Relaxed structures from a DFT study of Ge on Ga's site at the threading screw (c-type) dislocation in GaN (P63mc)

They can include metastable forms and reference structures, such as a clean host or a free molecule. Learned potentials proposed many of the starting structures, and made any amorphous part.

The defect in the dipole's cell (Ga335GeN336, net moment 1 μB), relaxed in r2SCAN:
672
Lattice="17.5781 -19.2567 2.5678 20.6375 19.2567 -2.5087 0 0 10.3674" pbc="T T T"
N 15.38 13.293 -1.411
N 16.968 10.529 -1.349
N 23.316 10.559 -1.301
N 24.895 13.33 -1.29
N 20.144 10.546 -1.247
N 18.55 13.304 -1.201
N 21.722 13.321 -1.165
N 20.113 16.083 -0.958
N 23.289 16.094 -0.994
Ga 13.751 8.692 -0.926
Ga 26.526 8.728 -0.875
Ga 15.347 11.446 -0.814
Ga 15.347 5.945 -0.663
Ga 24.934 5.98 -0.663
Ga 16.944 8.698 -0.69
Ga 23.335 8.724 -0.662
Ga 24.926 11.477 -0.728
Ga 20.14 8.712 -0.599
Ga 18.539 11.452 -0.627
Ga 21.733 11.468 -0.599
Ga 16.937 14.199 -0.591
Ga 18.545 5.96 -0.511
Ga 21.74 5.974 -0.508
Ga 20.126 14.211 -0.47
Ga 23.319 14.223 -0.512
N 4.242 3.239 -0.251
Ga 16.957 3.211 -0.328
Ga 20.15 3.223 -0.276
Ga 23.338 3.24 -0.337
Ga 18.512 16.958 -0.26
Ga 21.699 16.966 -0.232
Ga 12.196 0.462 0.019
Ga 15.386 0.468 -0.008
Ga 18.571 0.471 0.005
Ga 21.744 0.482 0.015
Ga 24.889 0.511 -0.009
N 32.809 3.295 0.033
N 7.491 3.227 0.057
N 9.259 0.389 0.233
Ga 2.624 2.288 0.231
Ga 23.382 -2.266 0.379
Ga 5.822 2.286 0.352
Ga 34.42 2.276 0.393
Ga 13.825 -2.28 0.483
N 9.05 5.945 0.498
N 31.226 5.995 0.512
Ga 26.562 -2.249 0.61
N 29.55 3.281 0.718
N 10.619 8.698 0.687
Ga 24.978 -5.024 0.775
N 8.945 -3.141 0.779
N 10.737 3.211 0.804
N 29.652 8.747 0.755
N 7.429 -5.921 0.924
Ga 12.243 -5.017 0.913
Ga 10.632 -2.24 0.94
Ga 9.047 2.383 0.869
Ga 31.27 2.456 0.9
Ga 7.391 5.028 0.87
Ga 32.888 5.078 0.885
N 12.222 5.939 0.966
N 28.044 5.998 0.953
N 13.793 8.69 1.03
Ga 26.567 -7.791 1.071
N 31.374 -3.174 1.113
Ga 8.985 7.774 1.144
N 26.478 8.745 1.08
N 15.392 11.433 1.139
Ga 10.65 -7.764 1.152
Ga 28.151 -5.009 1.171
N 24.896 11.502 1.227
N 5.81 -3.161 1.316
N 15.374 5.916 1.294
N 24.905 5.956 1.292
N 16.966 8.681 1.264
N 23.315 8.721 1.292
N 18.556 11.456 1.326
Ga 29.739 -7.799 1.432
Ga 9.061 -4.979 1.368
N 13.801 3.134 1.435
N 26.501 3.176 1.362
Ga 10.582 5.02 1.386
Ga 29.691 5.086 1.368
N 18.555 5.929 1.444
N 21.734 5.945 1.447
N 20.141 8.701 1.354
N 21.726 11.478 1.354
N 16.981 14.212 1.362
N 23.307 14.255 1.443
Ga 7.477 -7.766 1.507
N 34.523 -3.184 1.494
Ga 29.745 -2.21 1.525
Ga 12.164 7.781 1.529
N 20.139 14.234 1.484
N 16.975 3.163 1.629
N 23.339 3.182 1.62
Ga 28.106 7.828 1.567
Ga 13.758 10.529 1.633
Ga 31.328 -5.042 1.658
N 7.158 -0.369 1.663
N 28.257 0.373 1.686
N 20.158 3.177 1.68
Ga 26.519 10.577 1.725
N 18.551 16.993 1.693
N 21.713 17.003 1.722
Ga 5.874 -5.028 1.787
N 1.014 -0.407 1.848
N 4.158 -0.389 1.804
N 32.868 -0.393 1.83
Ga 26.531 5.062 1.839
Ga 15.348 7.777 1.832
Ga 15.372 13.249 1.821
Ga 7.393 -2.25 1.889
N 36.055 -0.406 1.904
N 15.415 0.395 1.947
Ga 28.144 2.319 1.882
Ga 13.752 5.024 1.863
Ga 24.931 7.813 1.859
Ga 16.952 10.521 1.882
Ga 23.334 10.56 1.929
Ga 24.926 13.323 1.938
N 29.537 -0.282 2.024
N 12.25 0.289 1.974
N 18.592 0.418 1.961
N 21.779 0.425 1.972
N 24.98 0.415 1.953
Ga 18.547 7.787 1.993
Ga 21.741 7.802 2.003
Ga 20.143 10.542 1.983
Ga 18.547 13.279 2.027
Ga 32.908 -2.301 2.122
Ga 12.23 2.219 2.051
Ga 16.952 5.039 2.094
Ga 23.341 5.059 2.092
Ga 21.733 13.301 2.064
Ga 4.244 -2.278 2.186
N 2.612 2.352 2.187
Ga 20.148 5.049 2.163
Ga 23.319 16.059 2.233
N 15.38 -16.03 2.319
N 18.6 -16.024 2.253
N 17.019 -2.335 2.279
N 20.211 -2.325 2.26
N 23.414 -2.323 2.338
Ga 8.802 0.344 2.308
Ga 15.382 2.287 2.315
Ga 24.947 2.317 2.291
N 5.8 2.38 2.301
Ga 20.127 16.04 2.269
N 13.838 -2.358 2.435
Ga 18.567 2.299 2.396
Ga 21.756 2.309 2.398
N 34.413 2.361 2.356
N 16.999 -13.287 2.51
N 20.209 -13.285 2.511
N 18.616 -5.068 2.485
N 21.813 -5.064 2.53
N 18.609 -10.547 2.609
N 17.015 -7.806 2.634
N 20.214 -7.806 2.616
N 15.421 -5.075 2.587
N 26.647 -2.341 2.585
Ga 2.593 0.462 2.586
Ga 5.711 0.474 2.583
Ga 31.347 0.633 2.566
N 13.804 -13.258 2.671
N 23.422 -13.292 2.689
N 15.41 -10.537 2.693
N 21.814 -10.548 2.682
N 25.01 -5.054 2.73
Ga 17.007 -0.452 2.699
Ga 20.185 -0.445 2.702
Ga 23.373 -0.433 2.728
Ga 26.575 -0.429 2.744
Ga 34.464 0.448 2.66
Ga 37.644 0.453 2.66
Ga 17.001 -16.974 2.803
N 13.815 -7.807 2.803
N 23.414 -7.804 2.75
Ga 13.846 -0.457 2.752
N 8.962 2.271 2.826
N 7.42 5.058 2.823
N 32.856 5.121 2.841
N 25.015 -10.556 2.911
N 12.202 -10.522 2.926
N 12.232 -5.085 2.865
N 10.678 -2.418 2.9
N 31.176 2.568 2.874
N 26.601 -7.805 3.026
Ga 18.617 -3.199 2.978
Ga 21.803 -3.191 3.011
Ga 4.196 3.211 2.975
Ga 15.414 -14.224 3.137
Ga 18.603 -14.222 3.063
Ga 21.789 -14.222 3.146
N 10.609 -7.761 3.109
N 28.201 -5.069 3.129
Ga 15.445 -3.206 3.068
Ga 10.715 -0.532 3.106
N 9.03 7.762 3.102
Ga 17.016 -11.469 3.244
Ga 20.2 -11.467 3.241
Ga 17.03 -5.956 3.206
Ga 20.209 -5.952 3.181
Ga 25 -3.171 3.179
Ga 15.434 -8.709 3.349
Ga 18.614 -8.711 3.259
Ga 21.796 -8.709 3.32
Ga 23.39 -5.946 3.305
N 9.009 -4.985 3.328
Ga 7.374 3.177 3.269
Ga 32.89 3.254 3.306
N 10.627 4.968 3.348
N 29.609 5.093 3.324
Ga 23.382 -11.472 3.399
Ga 13.836 -11.445 3.403
N 29.785 -7.807 3.389
Ga 13.854 -5.966 3.389
Ga 12.302 -3.235 3.367
Ga 24.973 -8.717 3.531
N 7.431 -7.746 3.464
N 29.929 -2.482 3.465
N 12.205 7.747 3.487
N 28.06 7.822 3.524
Ga 12.24 -8.691 3.582
Ga 26.557 -5.959 3.592
N 31.417 -5.095 3.608
N 13.792 10.521 3.589
Ga 10.651 -11.441 3.706
Ga 10.655 -5.925 3.733
N 5.842 -4.976 3.745
Ga 28.194 -3.238 3.685
Ga 8.978 5.921 3.722
Ga 31.286 5.97 3.736
N 26.484 10.576 3.681
N 7.426 -2.168 3.848
N 27.97 2.262 3.83
N 13.798 4.983 3.821
N 26.465 5.046 3.796
N 15.379 7.759 3.787
N 24.897 7.805 3.814
N 16.968 10.528 3.835
N 15.38 13.291 3.774
Ga 9.062 -8.681 3.915
Ga 28.15 -8.721 3.858
Ga 29.624 3.269 3.95
N 18.556 7.775 3.946
Ga 10.572 8.692 3.915
N 20.143 10.546 3.936
N 23.314 10.562 3.883
N 24.894 13.334 3.894
Ga 29.751 -5.976 4.013
Ga 9.077 -3.16 3.983
N 12.242 2.177 3.996
Ga 10.563 3.135 3.996
N 16.97 5.009 4.048
N 23.309 5.038 4.045
N 21.729 7.792 3.956
Ga 29.701 8.736 3.983
N 18.553 13.301 3.981
N 21.723 13.321 4.018
N 32.998 -2.286 4.066
N 4.252 -2.231 4.141
Ga 29.76 -0.677 4.077
N 20.144 5.025 4.116
Ga 7.476 -5.922 4.152
N 24.879 2.283 4.244
Ga 12.154 5.927 4.193
Ga 28.097 6.003 4.194
N 20.117 16.08 4.225
N 23.29 16.095 4.189
N 15.385 2.247 4.269
Ga 13.751 8.692 4.258
Ga 26.516 8.743 4.311
Ga 31.399 -3.311 4.366
N 18.562 2.265 4.35
N 21.732 2.275 4.352
Ga 15.347 11.444 4.37
Ga 5.893 -3.172 4.541
N 2.642 0.502 4.539
N 5.845 0.536 4.516
Ga 15.346 5.945 4.52
Ga 24.923 5.989 4.521
Ga 16.943 8.697 4.494
Ga 23.33 8.728 4.523
Ga 24.922 11.483 4.457
N 31.33 0.405 4.578
N 34.51 0.491 4.612
N 37.673 0.493 4.614
Ga 26.51 3.254 4.591
Ga 20.138 8.713 4.584
Ga 18.54 11.451 4.556
Ga 21.732 11.469 4.585
Ga 16.941 14.194 4.592
Ga 34.533 -3.243 4.719
N 13.777 -0.506 4.709
N 16.979 -0.489 4.654
N 20.161 -0.482 4.656
N 23.317 -0.48 4.68
N 26.405 -0.482 4.702
Ga 13.744 3.198 4.657
Ga 18.543 5.96 4.673
Ga 21.735 5.976 4.676
Ga 20.127 14.209 4.714
Ga 23.319 14.224 4.672
N 16.994 -16.914 4.76
Ga 23.327 3.243 4.848
N 18.601 -3.224 4.933
Ga 7.503 -0.402 4.902
Ga 28.021 0.502 4.914
N 4.246 3.24 4.932
Ga 16.955 3.212 4.855
Ga 20.146 3.224 4.908
Ga 18.517 16.951 4.926
N 18.601 -14.174 5.017
N 15.394 -3.227 5.025
N 21.805 -3.224 4.968
Ga 32.91 -0.514 5.008
Ga 4.253 -0.448 5.037
Ga 21.701 16.965 4.952
N 15.402 -14.174 5.093
N 21.798 -14.168 5.1
N 20.212 -5.964 5.135
N 25.012 -3.223 5.139
Ga 1.053 -0.461 5.077
Ga 36.085 -0.475 5.13
N 10.463 -0.403 5.087
N 17.006 -11.439 5.198
N 20.207 -11.438 5.194
N 18.61 -8.701 5.212
N 17.007 -5.961 5.16
Ga 12.196 0.463 5.203
Ga 15.385 0.468 5.175
Ga 18.569 0.471 5.188
Ga 21.739 0.483 5.198
Ga 24.882 0.514 5.173
N 7.493 3.227 5.24
N 15.408 -8.694 5.303
N 21.814 -8.706 5.274
N 13.797 -5.954 5.346
N 23.417 -5.967 5.261
N 12.166 -3.2 5.33
N 32.848 3.235 5.252
N 23.409 -11.452 5.353
N 13.809 -11.42 5.358
N 9.26 0.39 5.417
Ga 2.63 2.288 5.414
Ga 15.404 -16.058 5.536
Ga 18.594 -16.05 5.479
N 12.2 -8.688 5.539
N 25.013 -8.724 5.487
Ga 17.008 -2.281 5.508
Ga 20.195 -2.278 5.488
Ga 5.824 2.286 5.536
N 26.613 -5.97 5.55
N 28.231 -3.195 5.643
Ga 23.38 -2.266 5.561
Ga 34.477 2.255 5.584
Ga 17.011 -13.3 5.738
Ga 20.191 -13.297 5.74
N 10.607 -11.44 5.663
N 10.59 -5.925 5.693
Ga 18.612 -5.032 5.715
Ga 13.825 -2.279 5.667
N 9.051 5.944 5.681
N 31.235 5.97 5.693
Ga 18.608 -10.543 5.839
N 28.197 -8.735 5.816
Ga 20.205 -7.787 5.846
Ga 15.427 -5.033 5.818
Ga 21.797 -5.03 5.759
Ga 26.554 -2.247 5.782
Ga 31.276 2.256 5.826
Ga 13.844 -13.275 5.904
Ga 23.374 -13.305 5.915
Ga 15.43 -10.534 5.925
Ga 21.792 -10.545 5.911
N 9.019 -8.685 5.871
Ga 17.022 -7.785 5.865
N 29.588 3.209 5.894
N 10.619 8.695 5.871
N 29.658 8.736 5.939
Ga 13.835 -7.781 6.034
Ga 23.389 -7.791 5.979
N 29.791 -5.964 5.971
Ga 24.976 -5.025 5.958
N 8.945 -3.139 5.963
N 10.738 3.21 5.988
Ga 24.976 -10.561 6.139
N 7.428 -5.917 6.108
Ga 12.243 -5.016 6.097
Ga 10.632 -2.239 6.123
Ga 9.049 2.384 6.053
Ga 7.391 5.028 6.054
Ga 32.885 5.037 6.071
N 12.222 5.939 6.149
N 28.072 5.967 6.149
Ga 12.241 -10.529 6.155
N 13.793 8.689 6.213
Ga 10.65 -7.759 6.336
Ga 26.564 -7.796 6.253
Ga 28.142 -5.028 6.348
N 31.375 -3.178 6.301
Ga 8.984 7.772 6.327
N 26.488 8.734 6.267
N 15.39 11.432 6.323
N 16.966 8.681 6.448
N 24.9 11.498 6.412
N 5.811 -3.16 6.5
Ga 29.721 5.025 6.544
N 15.374 5.915 6.477
N 24.911 5.951 6.477
N 20.143 8.699 6.538
N 23.318 8.718 6.477
N 18.558 11.451 6.509
N 21.728 11.478 6.538
N 16.985 14.197 6.544
Ga 29.739 -7.801 6.615
Ga 9.061 -4.977 6.552
Ga 29.705 -2.26 6.646
N 13.801 3.134 6.618
N 26.51 3.165 6.553
Ga 10.582 5.02 6.57
N 18.555 5.929 6.628
N 21.736 5.944 6.631
N 23.307 14.254 6.627
Ga 7.476 -7.761 6.691
N 34.533 -3.193 6.672
Ga 12.164 7.78 6.713
N 20.138 14.234 6.668
Ga 31.327 -5.048 6.844
N 7.16 -0.368 6.847
N 16.975 3.163 6.813
N 23.339 3.181 6.805
Ga 28.118 7.809 6.751
Ga 13.757 10.527 6.818
N 28.206 0.35 6.894
N 20.158 3.177 6.864
Ga 26.523 10.57 6.909
N 18.544 16.993 6.88
N 21.709 17.004 6.907
Ga 5.873 -5.026 6.971
N 1.021 -0.409 7.032
N 4.16 -0.388 6.988
N 32.934 -0.412 6.963
Ga 13.752 5.024 7.047
Ga 26.538 5.053 7.02
Ga 15.349 7.777 7.016
Ga 24.935 7.809 7.043
Ga 15.368 13.249 7.003
Ga 7.394 -2.249 7.073
N 36.073 -0.416 7.091
N 15.414 0.394 7.131
N 18.59 0.418 7.144
N 24.965 0.412 7.137
Ga 28.153 2.296 7.055
Ga 16.952 10.521 7.065
Ga 23.336 10.559 7.113
Ga 24.927 13.321 7.122
N 29.482 -0.329 7.232
N 12.25 0.289 7.158
N 21.773 0.425 7.155
Ga 12.23 2.218 7.235
Ga 18.547 7.787 7.177
Ga 21.743 7.801 7.187
Ga 20.144 10.539 7.167
Ga 18.549 13.272 7.212
Ga 21.733 13.301 7.248
Ga 32.921 -2.314 7.296
Ga 16.952 5.039 7.278
Ga 20.149 5.049 7.347
Ga 23.344 5.058 7.276
N 18.61 -16.021 7.435
Ga 4.245 -2.277 7.37
N 20.208 -2.326 7.444
N 2.616 2.352 7.371
Ga 23.317 16.06 7.417
N 15.402 -16.025 7.495
N 17.017 -2.335 7.463
N 23.407 -2.325 7.521
Ga 8.803 0.345 7.492
Ga 15.382 2.287 7.499
Ga 24.947 2.314 7.474
N 34.453 2.336 7.545
N 5.802 2.381 7.485
Ga 20.124 16.043 7.453
N 13.837 -2.359 7.619
Ga 18.567 2.299 7.58
Ga 21.756 2.308 7.582
N 17.002 -13.286 7.694
N 20.211 -13.285 7.695
N 18.614 -5.069 7.669
N 21.81 -5.065 7.714
N 18.609 -10.547 7.793
N 17.013 -7.808 7.818
N 20.213 -7.807 7.8
N 15.42 -5.076 7.771
N 26.632 -2.352 7.763
Ga 2.596 0.462 7.771
Ga 5.713 0.475 7.767
Ga 31.423 0.468 7.761
Ga 37.652 0.452 7.844
N 13.799 -13.276 7.859
N 23.423 -13.293 7.872
N 15.407 -10.543 7.878
N 21.814 -10.548 7.866
N 23.412 -7.806 7.934
N 25.005 -5.059 7.914
Ga 13.845 -0.458 7.937
Ga 17.006 -0.452 7.883
Ga 20.182 -0.445 7.886
Ga 23.364 -0.435 7.912
Ga 26.548 -0.439 7.919
Ga 34.487 0.431 7.856
N 31.265 2.353 7.853
Ga 17.016 -16.974 7.985
N 13.814 -7.81 7.987
N 12.232 -5.086 8.049
N 8.963 2.271 8.01
N 7.421 5.059 8.007
N 32.851 5.08 8.019
N 25.014 -10.559 8.094
N 12.202 -10.53 8.111
N 10.678 -2.419 8.084
Ga 18.606 -14.221 8.246
N 26.596 -7.816 8.209
Ga 18.615 -3.2 8.162
Ga 21.799 -3.192 8.195
Ga 4.199 3.212 8.159
Ga 15.42 -14.226 8.322
Ga 21.79 -14.222 8.33
N 10.61 -7.765 8.293
N 28.187 -5.099 8.306
Ga 15.444 -3.207 8.252
Ga 10.715 -0.533 8.29
N 9.031 7.763 8.285
Ga 17.017 -11.469 8.428
Ga 20.2 -11.467 8.424
Ga 18.613 -8.712 8.443
Ga 17.028 -5.957 8.39
Ga 20.207 -5.953 8.365
Ga 24.987 -3.177 8.363
Ga 32.874 3.194 8.432
Ga 15.432 -8.713 8.533
Ga 21.795 -8.711 8.504
Ga 23.385 -5.949 8.489
N 9.009 -4.987 8.512
Ga 7.375 3.178 8.453
N 10.627 4.969 8.532
N 29.653 5.003 8.503
Ga 13.832 -11.459 8.588
Ga 23.381 -11.473 8.583
N 29.784 -7.812 8.572
N 7.433 -7.75 8.648
Ga 13.853 -5.969 8.573
Ga 12.301 -3.236 8.551
N 29.871 -2.54 8.608
Ga 24.969 -8.723 8.715
N 12.205 7.748 8.671
N 28.075 7.791 8.706
Ga 12.24 -8.697 8.766
Ga 26.544 -5.975 8.779
N 31.406 -5.097 8.793
N 13.791 10.522 8.774
Ga 10.653 -11.461 8.888
Ga 10.654 -5.928 8.917
N 5.843 -4.977 8.929
Ga 28.137 -3.285 8.868
Ga 8.978 5.921 8.906
Ga 31.296 5.948 8.92
N 26.49 10.565 8.864
Ga 28.148 -8.725 9.042
N 7.426 -2.169 9.032
N 28.011 2.223 9.022
N 13.798 4.983 9.005
N 26.479 5.027 8.975
N 15.379 7.759 8.971
N 24.904 7.796 8.997
Ga 9.064 -8.689 9.098
Ga 29.7 3.168 9.13
N 18.557 7.775 9.13
N 21.732 7.79 9.14
Ga 10.572 8.693 9.098
Ga 29.746 -5.985 9.2
Ga 9.077 -3.161 9.167
N 33.008 -2.33 9.237
Ge 29.666 -0.778 9.167
N 12.243 2.177 9.18
Ga 10.564 3.135 9.18
N 16.971 5.009 9.232
N 23.316 5.035 9.229
Ga 29.704 8.725 9.166
Ga 7.476 -5.925 9.336
N 4.25 -2.23 9.325
N 20.147 5.024 9.3
N 24.895 2.278 9.426
Ga 12.155 5.927 9.377
Ga 28.122 5.963 9.367
Ga 31.391 -3.312 9.547
N 15.386 2.247 9.453
N 18.565 2.264 9.534
N 21.739 2.274 9.536
N 31.231 0.03 9.578
Ga 5.892 -3.172 9.724
N 2.633 0.502 9.724
N 5.842 0.535 9.7
N 16.98 -0.489 9.838
N 20.164 -0.482 9.84
N 34.44 0.48 9.812
N 37.651 0.492 9.799
Ga 13.745 3.198 9.841
Ga 26.532 3.243 9.774
N 17.005 -16.916 9.943
Ga 34.534 -3.261 9.903
N 13.777 -0.506 9.893
N 23.323 -0.481 9.865
N 26.417 -0.486 9.882
N 18.602 -3.225 10.117
Ga 7.5 -0.402 10.085
Ga 28.005 0.521 10.111
N 18.603 -14.174 10.201
N 15.394 -3.228 10.209
N 21.807 -3.223 10.152
Ga 32.861 -0.56 10.23
Ga 4.248 -0.447 10.221
N 15.405 -14.181 10.278
N 21.799 -14.167 10.284
N 17.007 -5.963 10.344
N 20.213 -5.964 10.319
N 25.017 -3.221 10.324
Ga 1.041 -0.459 10.26
Ga 36.054 -0.471 10.315
N 10.462 -0.403 10.271
N 17.006 -11.44 10.381
N 20.207 -11.438 10.378
N 18.61 -8.702 10.396
N 23.419 -5.966 10.445
N 23.409 -11.451 10.537
N 13.805 -11.436 10.541
N 15.406 -8.698 10.487
N 21.814 -8.706 10.458
N 13.796 -5.957 10.529
N 12.167 -3.201 10.514
Ga 15.416 -16.062 10.728
Ga 18.598 -16.05 10.664
N 12.199 -8.695 10.722
N 25.015 -8.722 10.672
N 26.618 -5.964 10.738
Ga 17.009 -2.282 10.692
Ga 20.196 -2.278 10.672
N 10.609 -11.46 10.845
N 28.247 -3.177 10.829
Ga 17.011 -13.301 10.923
Ga 20.192 -13.296 10.924
N 10.59 -5.929 10.877
Ga 18.612 -5.033 10.899
Ga 21.798 -5.03 10.943
Ga 18.607 -10.543 11.023
N 28.197 -8.734 11
Ga 17.02 -7.787 11.048
Ga 20.205 -7.788 11.03
Ga 15.427 -5.034 11.002
Ga 13.835 -13.295 11.083
Ga 23.375 -13.304 11.099
Ga 15.426 -10.54 11.107
Ga 21.792 -10.545 11.095
N 9.02 -8.694 11.054
Ga 13.834 -7.785 11.217
Ga 23.389 -7.79 11.163
N 29.79 -5.963 11.156
Ga 24.977 -10.559 11.323
Ga 12.24 -10.538 11.337
